Relaxed structures: I4/mmm In(001) on Fm-3m NdSe(100)

8 cells of In(001) on 5 of NdSe(100), with [1-10] along [01-3]; the film is strained by +0.7% and +0.7% in the plane and −1.3% along its normal. The learned potential PET-MAD placed the film on the substrate, for up to three pairs of terminations. DFT then relaxed up to 6 Å on each side of the interface, with the rest of the substrate held and the rest of the film rigid, and the same atoms of each slab alone.

The interface (In40Nd20Se20), relaxed in r2SCAN+rVV10:
80
Lattice="4.2116 8.4233 0 -8.4233 4.2116 0 0 0 35.84" pbc="T T F"
Se -0.001 0.007 7.012
Se -4.212 4.219 7.012
Se -0.001 4.219 7.012
Se -4.212 8.431 7.012
Se -0.001 8.431 7.012
Nd -2.108 2.113 7.33
Nd -6.319 6.325 7.33
Nd -2.108 6.325 7.33
Nd 2.104 6.325 7.33
Nd -2.108 10.537 7.33
Nd -0.001 0.003 10.204
Se -2.106 2.109 10.244
Nd -4.212 4.214 10.204
Nd -0.001 4.214 10.204
Se -6.318 6.321 10.244
Se -2.106 6.321 10.244
Se 2.106 6.321 10.244
Nd -4.212 8.426 10.204
Nd -0.001 8.426 10.204
Se -2.106 10.533 10.244
Nd -2.102 2.107 13.187
Nd -6.321 6.32 13.186
Nd -2.103 6.31 13.187
Nd 2.1 6.313 13.186
Nd -2.107 10.528 13.184
Se -4.214 4.211 13.307
Se 0 4.21 13.307
Se -4.21 8.421 13.306
Se 0 8.424 13.307
Se 4.21 8.419 13.306
Se -2.085 2.083 16.087
Se -6.299 6.335 16.085
Se -2.127 6.289 16.087
Se 2.082 6.335 16.086
Se -2.105 10.527 16.099
Nd -8.369 4.22 16.62
Nd -4.2 4.154 16.63
Nd -0.056 8.406 16.619
Nd -4.225 8.475 16.608
Nd -0.001 4.207 16.884
In -2.412 8.163 19.348
In -0.432 1.861 19.392
In -6.041 4.435 19.358
In -2.326 4.622 19.397
In 0.424 6.542 19.391
In -6.072 7.979 19.385
In 0.238 10.226 19.355
In -4.456 10.809 19.352
In -4.227 6.284 21.439
In 2.085 8.402 21.443
In 0.008 4.194 21.59
In -2.109 10.509 21.61
In -3.165 3.154 21.957
In -7.408 5.244 21.959
In -1.07 7.344 21.953
In -5.275 9.449 21.953
In -1.097 2.103 24.066
In -5.309 4.209 24.066
In -2.15 5.262 24.066
In 1.008 6.315 24.066
In -6.362 7.368 24.066
In -3.203 8.421 24.066
In -0.044 9.473 24.066
In -4.256 11.579 24.066
In -3.202 3.149 26.384
In -0.044 4.202 26.384
In -7.414 5.254 26.384
In -4.255 6.307 26.384
In -1.096 7.36 26.384
In 2.062 8.413 26.384
In -5.308 9.466 26.384
In -2.149 10.519 26.384
In -1.096 2.101 28.725
In -5.308 4.207 28.725
In -2.149 5.26 28.725
In 1.01 6.313 28.725
In -6.361 7.366 28.725
In -3.202 8.419 28.725
In -0.043 9.472 28.725
In -4.255 11.578 28.725

The strained slab of I4/mmm In(001) alone (In40), relaxed in r2SCAN+rVV10:
40
Lattice="4.2116 8.4233 0 -8.4233 4.2116 0 0 0 22.4" pbc="T T F"
In -1.09 2.108 6.541
In -5.301 4.213 6.541
In -2.143 5.266 6.541
In 1.016 6.319 6.541
In -6.354 7.372 6.541
In -3.196 8.425 6.541
In -0.037 9.478 6.541
In -4.248 11.584 6.541
In -3.196 3.157 8.882
In -0.037 4.21 8.882
In -7.407 5.263 8.882
In -4.249 6.316 8.882
In -1.09 7.369 8.882
In 2.069 8.421 8.882
In -5.302 9.474 8.882
In -2.143 10.527 8.882
In -1.09 2.107 11.2
In -5.301 4.212 11.2
In -2.143 5.265 11.2
In 1.016 6.318 11.2
In -6.354 7.371 11.2
In -3.196 8.424 11.2
In -0.037 9.477 11.2
In -4.249 11.583 11.2
In -3.195 3.152 13.518
In -0.036 4.205 13.518
In -7.406 5.258 13.518
In -4.248 6.311 13.518
In -1.089 7.364 13.518
In 2.07 8.417 13.518
In -5.301 9.47 13.518
In -2.142 10.522 13.518
In -1.089 2.105 15.859
In -5.3 4.211 15.859
In -2.141 5.264 15.859
In 1.017 6.317 15.859
In -6.353 7.369 15.859
In -3.194 8.422 15.859
In -0.036 9.475 15.859
In -4.247 11.581 15.859
